Relaxed structures: bilayer CaPSe3

The layers stand free in vacuum.

One layer alone (2 Ca, 2 P and 6 Se atoms), relaxed in r2SCAN+rVV10:
10
Lattice="6.7769 0 0 -3.3885 5.869 0 0 0 25.92" pbc="T T F"
Se 0.763 1.955 14.577
Se -2.077 4.23 14.577
Se 1.314 5.553 14.577
P 0 3.913 15.212
Ca 3.388 1.956 15.948
Ca 0 0 16.715
P 0 3.913 17.451
Se 2.624 0.002 18.086
Se 5.464 2.272 18.086
Se 2.078 3.596 18.086
